Relaxed crystal structures

ThSe3 (P21/m), relaxed in rev-vdW-DF2:
{"group": "P2_1/m", "cell": {"a": 5.753, "b": 4.227, "c": 9.582, "beta": 97.08}, "sites": [["Th", "2e", 0.2174, 0.25, 0.3414], ["Se", "2e", 0.0378, 0.25, 0.8323], ["Se", "2e", 0.6224, 0.25, 0.8457], ["Se", "2e", 0.7358, 0.25, 0.4366]]}

ThSe2 (Pnma), relaxed in rev-vdW-DF2:
{"group": "Pnma", "cell": {"a": 7.609, "b": 4.391, "c": 9.12}, "sites": [["Th", "4c", 0.247, 0.25, 0.1247], ["Se", "4c", 0.359, 0.25, 0.431], ["Se", "4c", -0.0295, 0.25, 0.665]]}

Th2Se5 (P42/nmc), relaxed in rev-vdW-DF2:
{"group": "P4_2/nmc", "origin": 2, "cell": {"a": 5.636, "c": 10.724}, "sites": [["Th", "4d", 0.25, 0.25, 0.1468], ["Se", "2a", 0.75, 0.25, 0.75], ["Se", "8g", 0.25, 0.5066, 0.8953]]}

ThSe2 (P-62m), relaxed in rev-vdW-DF2:
{"group": "P-62m", "cell": {"a": 7.777, "c": 4.338}, "sites": [["Th", "1b", 0, 0, 0.5], ["Th", "2c", "1/3", "2/3", 0], ["Se", "3f", 0.2599, 0, 0], ["Se", "3g", 0.5957, 0, 0.5]]}

ThSe2 (P21/m), relaxed in rev-vdW-DF2:
{"group": "P2_1/m", "cell": {"a": 5.648, "b": 4.426, "c": 7.372, "beta": 108.41}, "sites": [["Th", "2e", 0.1586, 0.25, 0.2762], ["Se", "2e", 0.7256, 0.25, 0.9365], ["Se", "2e", 0.7283, 0.25, 0.432]]}

Th2Se5 (Pbcn), relaxed in r2SCAN:
{"group": "Pbcn", "cell": {"a": 8.025, "b": 10.729, "c": 8.034}, "sites": [["Th", "8d", 0.2615, 0.3529, 0.4875], ["Se", "4c", 0, 0.2496, 0.25], ["Se", "8d", 0.1104, 0.6022, 0.3598], ["Se", "8d", 0.3678, 0.6072, 0.6166]]}

ThSe2 (Amm2), relaxed in rev-vdW-DF2:
{"group": "Amm2", "cell": {"a": 4.365, "b": 31.786, "c": 7.671}, "sites": [["Th", "2b", 0.5, 0, 0], ["Th", "4d", 0, 0.0709, 0.4969], ["Th", "4d", 0, 0.1422, -0.0047], ["Th", "4e", 0.5, 0.2142, 0.4862], ["Se", "2a", 0, 0, 0.2581], ["Se", "4d", 0, 0.0555, 0.87], ["Se", "4d", 0, 0.1586, 0.3816], ["Se", "4d", 0, 0.2251, 0.7699], ["Se", "2b", 0.5, 0, 0.5962], ["Se", "4e", 0.5, 0.0848, 0.2114], ["Se", "4e", 0.5, 0.1301, 0.7063], ["Se", "4e", 0.5, 0.1982, 0.0991]]}

ThSe2 (P21/m), relaxed in rev-vdW-DF2:
{"group": "P2_1/m", "cell": {"a": 7.739, "b": 4.355, "c": 13.529, "beta": 90.34}, "sites": [["Th", "2e", 0.7573, 0.25, 0.751], ["Th", "2e", 0.2569, 0.25, 0.9128], ["Th", "2e", 0.7459, 0.25, 0.4203], ["Se", "2e", 0.1257, 0.25, 0.7082], ["Se", "2e", 0.6425, 0.25, 0.9551], ["Se", "2e", 0.0354, 0.25, 0.1128], ["Se", "2e", 0.5362, 0.25, 0.2173], ["Se", "2e", 0.1414, 0.25, 0.4171], ["Se", "2e", 0.5105, 0.25, 0.5916]]}

ThSe2 (Amm2), relaxed in rev-vdW-DF2:
{"group": "Amm2", "cell": {"a": 4.376, "b": 22.244, "c": 7.836}, "sites": [["Th", "2a", 0, 0, 0], ["Th", "4e", 0.5, 0.0994, 0.5064], ["Th", "4d", 0, 0.2016, 0.0123], ["Se", "2a", 0, 0, 0.3873], ["Se", "4d", 0, 0.1072, 0.7648], ["Se", "4d", 0, 0.1748, 0.3765], ["Se", "2b", 0.5, 0, 0.7501], ["Se", "4e", 0.5, 0.0977, 0.1126], ["Se", "4e", 0.5, 0.2247, 0.6982]]}

ThSe2 (P4/n), relaxed in rev-vdW-DF2:
{"group": "P4/n", "origin": 2, "cell": {"a": 10.961, "c": 6.731}, "sites": [["Th", "8g", 0.0979, 0.5905, 0.2489], ["Th", "2c", 0.25, 0.25, 0.8624], ["Se", "8g", 0.1615, 0.4613, 0.6246], ["Se", "8g", 0.3376, 0.4596, 0.1142], ["Se", "2a", 0.25, 0.75, 0], ["Se", "2b", 0.25, 0.75, 0.5]]}
